Relaxed structures from a DFT study of these cases:
- Ni in place of one Si atom 0.4 Å below the Sc-terminated ScSi(010) surface; axes c < a < b
- Ni in place of one Si atom 2.1 Å below the Sc-terminated ScSi(010) surface; axes c < a < b
- Ni in place of one Si atom 5.4 Å below the Sc-terminated ScSi(010) surface; axes c < a < b

They can include metastable forms, forms that only their symmetry keeps from distorting, and reference structures, such as a clean host or a free molecule. Many lattices were held, and may come from another functional. Learned potentials proposed many of the starting structures, and made any amorphous part.

A slab (1 Ni, 24 Sc and 23 Si atoms), relaxed in rev-vdW-DF2 with the first 16 atoms held:
48
Lattice="7.9506 0 0 -3.9753 7.3165 0 0 0 26.1" pbc="T T F"
Sc 1.988 2.744 5.5
Sc 5.963 2.744 5.5
Sc -1.988 6.402 5.5
Sc 1.988 6.402 5.5
Si 0 0.915 6.062
Si 3.975 0.915 6.062
Si 0 4.573 6.062
Si 3.975 4.573 6.062
Si 0 2.744 7.682
Si 3.975 2.744 7.682
Si 0 6.402 7.682
Si 3.975 6.402 7.682
Sc 1.988 0.915 8.244
Sc 5.963 0.915 8.244
Sc -1.988 4.573 8.244
Sc 1.988 4.573 8.244
Sc -0.002 2.746 10.435
Sc 3.974 2.741 10.435
Sc -0.002 6.402 10.43
Sc 3.974 6.402 10.429
Si 1.985 0.915 10.995
Si 5.963 0.915 10.995
Si -1.991 4.572 10.995
Si 1.987 4.572 10.995
Si 1.986 2.744 12.609
Si 5.961 2.744 12.609
Si -1.997 6.402 12.605
Si 1.994 6.402 12.605
Sc -0.002 0.924 13.188
Sc 3.973 0.901 13.181
Sc -0.002 4.586 13.181
Sc 3.973 4.564 13.188
Sc 1.985 2.745 15.368
Sc 5.961 2.745 15.368
Sc -2 6.403 15.364
Sc 1.996 6.403 15.364
Si 3.973 0.902 15.94
Si -0.002 4.588 15.94
Si -0.003 0.904 15.98
Si 3.973 4.586 15.98
Ni 3.972 6.403 17.439
Si 3.973 2.68 17.571
Si -0.002 2.81 17.57
Si -0.002 6.404 17.584
Sc 1.886 0.844 18.03
Sc 6.059 0.845 18.031
Sc -2.089 4.646 18.03
Sc 2.084 4.646 18.031

A slab (1 Ni, 24 Sc and 23 Si atoms), relaxed in rev-vdW-DF2 with the first 16 atoms held:
48
Lattice="7.9506 0 0 -3.9753 7.3165 0 0 0 26.1" pbc="T T F"
Sc 1.988 2.744 5.5
Sc 5.963 2.744 5.5
Sc -1.988 6.402 5.5
Sc 1.988 6.402 5.5
Si 0 0.915 6.062
Si 3.975 0.915 6.062
Si 0 4.573 6.062
Si 3.975 4.573 6.062
Si 0 2.744 7.682
Si 3.975 2.744 7.682
Si 0 6.402 7.682
Si 3.975 6.402 7.682
Sc 1.988 0.915 8.244
Sc 5.963 0.915 8.244
Sc -1.988 4.573 8.244
Sc 1.988 4.573 8.244
Sc 3.974 2.743 10.432
Sc -0.001 2.75 10.434
Sc -0.002 6.394 10.434
Sc 3.974 6.402 10.432
Si 1.986 0.914 10.991
Si 5.961 0.914 10.991
Si -1.998 4.572 10.997
Si 1.995 4.572 10.997
Si 1.997 2.746 12.6
Si 5.951 2.746 12.6
Si -2 6.398 12.601
Si 1.996 6.398 12.6
Sc -0.002 0.944 13.174
Sc 3.973 0.884 13.175
Sc -0.002 4.572 13.175
Sc 3.973 4.572 13.291
Sc 2.045 2.775 15.362
Sc 5.901 2.775 15.362
Sc -2.049 6.369 15.362
Sc 2.045 6.368 15.362
Si 3.973 0.873 15.91
Si -0.003 0.954 15.909
Si -0.002 4.572 15.934
Ni 3.974 4.571 16.116
Si 3.973 2.714 17.538
Si 3.973 6.429 17.536
Si -0.002 2.752 17.565
Si -0.002 6.391 17.566
Sc 1.985 0.913 18.003
Sc 5.961 0.913 18.003
Sc -2.02 4.572 17.958
Sc 2.016 4.571 17.958

A slab (1 Ni, 24 Sc and 23 Si atoms), relaxed in rev-vdW-DF2 with the first 16 atoms held:
48
Lattice="7.9506 0 0 -3.9753 7.3165 0 0 0 26.1" pbc="T T F"
Sc 1.988 2.744 5.5
Sc 5.963 2.744 5.5
Sc -1.988 6.402 5.5
Sc 1.988 6.402 5.5
Si 0 0.915 6.062
Si 3.975 0.915 6.062
Si 0 4.573 6.062
Si 3.975 4.573 6.062
Si 0 2.744 7.682
Si 3.975 2.744 7.682
Si 0 6.402 7.682
Si 3.975 6.402 7.682
Sc 1.988 0.915 8.244
Sc 5.963 0.915 8.244
Sc -1.988 4.573 8.244
Sc 1.988 4.573 8.244
Sc 0.007 2.744 10.431
Sc 3.965 2.744 10.431
Sc -0.002 6.402 10.431
Sc 3.973 6.402 10.431
Si 1.985 0.941 11.047
Si 5.961 0.926 10.996
Si 1.985 4.547 11.046
Si -1.99 4.562 10.996
Ni 1.984 2.744 12.536
Si 5.96 2.744 12.588
Si -1.99 6.368 12.592
Si 1.985 6.436 12.591
Sc 0.052 0.949 13.169
Sc 3.917 0.949 13.169
Sc 0.053 4.539 13.169
Sc 3.917 4.539 13.169
Sc 1.984 2.744 15.275
Sc 5.96 2.744 15.355
Sc -1.991 6.382 15.359
Sc 1.984 6.423 15.359
Si -0.003 0.915 15.928
Si 3.971 0.915 15.928
Si -0.003 4.574 15.927
Si 3.971 4.574 15.927
Si -0.002 2.744 17.598
Si 3.97 2.744 17.598
Si -0.004 6.403 17.601
Si 3.972 6.402 17.601
Sc 1.984 0.92 17.973
Sc 5.959 0.918 17.988
Sc -1.991 4.57 17.987
Sc 1.984 4.568 17.973
